Relaxed crystal structures

Yb2ScTaO6 (P21/c), relaxed in r2SCAN:
{"group": "P2_1/c", "cell": {"a": 5.454, "b": 5.694, "c": 9.561, "beta": 124.92}, "sites": [["Yb", "4e", 0.2665, 0.062, 0.7486], ["Sc", "2a", 0, 0, 0], ["Ta", "2d", 0.5, 0, 0.5], ["O", "4e", 0.1485, 0.0367, 0.2566], ["O", "4e", 0.2572, 0.6948, 0.0539], ["O", "4e", 0.3692, 0.2084, 0.0591]]}

LaLuSc2O6 (Pmc21), relaxed in r2SCAN:
{"group": "Pmc2_1", "cell": {"a": 8.004, "b": 5.494, "c": 5.734}, "sites": [["La", "2a", 0, 0.7365, 0.05], ["Lu", "2b", 0.5, 0.7676, 0.9377], ["Sc", "4c", 0.2614, 0.2548, -0.0015], ["O", "2a", 0, 0.842, 0.4702], ["O", "2b", 0.5, 0.6095, 0.5642], ["O", "4c", 0.2029, 0.4392, 0.3067], ["O", "4c", 0.3247, 0.0554, 0.694]]}

LaLuSc2O6 (P21/m), relaxed in r2SCAN:
{"group": "P2_1/m", "cell": {"a": 5.741, "b": 8.004, "c": 5.513, "beta": 89.75}, "sites": [["La", "2e", 0.0541, 0.25, 0.9884], ["Lu", "2e", 0.5554, 0.25, 0.5188], ["Sc", "2c", 0, 0, 0.5], ["Sc", "2b", 0.5, 0, 0], ["O", "2e", 0.4691, 0.25, 0.1358], ["O", "2e", 0.9349, 0.25, 0.403], ["O", "4f", 0.3107, 0.0687, 0.6891], ["O", "4f", 0.8005, 0.0539, 0.8041]]}

LuYSc2O6 (Pmc21), relaxed in r2SCAN:
{"group": "Pmc2_1", "cell": {"a": 7.901, "b": 5.38, "c": 5.681}, "sites": [["Y", "2a", 0, 0.7292, 0.063], ["Lu", "2b", 0.5, 0.7715, 0.9361], ["Sc", "4c", 0.2527, 0.2515, -0.0008], ["O", "2a", 0, 0.8782, 0.4436], ["O", "2b", 0.5, 0.6099, 0.5639], ["O", "4c", 0.1823, 0.4398, 0.3053], ["O", "4c", 0.3227, 0.0604, 0.691]]}

Cd2ScTaO6 (P21/c), relaxed in r2SCAN:
{"group": "P2_1/c", "cell": {"a": 5.437, "b": 5.593, "c": 9.557, "beta": 124.58}, "sites": [["Cd", "4e", 0.2605, 0.0452, 0.7499], ["Sc", "2a", 0, 0, 0], ["Ta", "2d", 0.5, 0, 0.5], ["O", "4e", 0.1522, 0.0437, 0.2578], ["O", "4e", 0.2541, 0.6898, 0.0532], ["O", "4e", 0.3743, 0.2037, 0.0589]]}

LuYSc2O6 (Pmn21), relaxed in r2SCAN:
{"group": "Pmn2_1", "cell": {"a": 7.902, "b": 5.681, "c": 5.38}, "sites": [["Y", "2a", 0, 0.8127, 0.979], ["Lu", "2a", 0, 0.3144, 0.5219], ["Sc", "4b", 0.2502, 0.7491, 0.4979], ["O", "2a", 0, 0.1924, 0.137], ["O", "2a", 0, 0.6872, 0.368], ["O", "4b", 0.1805, 0.0606, 0.6834], ["O", "4b", 0.1786, 0.5528, 0.8033]]}

LaLuSc2O6 (Pmn21), relaxed in r2SCAN:
{"group": "Pmn2_1", "cell": {"a": 7.977, "b": 5.743, "c": 5.518}, "sites": [["La", "2a", 0, 0.7936, 0.986], ["Lu", "2a", 0, 0.3142, 0.524], ["Sc", "4b", 0.2514, 0.752, 0.4967], ["O", "2a", 0, 0.2126, 0.1369], ["O", "2a", 0, 0.6941, 0.395], ["O", "4b", 0.1853, 0.0628, 0.6792], ["O", "4b", 0.1855, 0.5338, 0.7802]]}
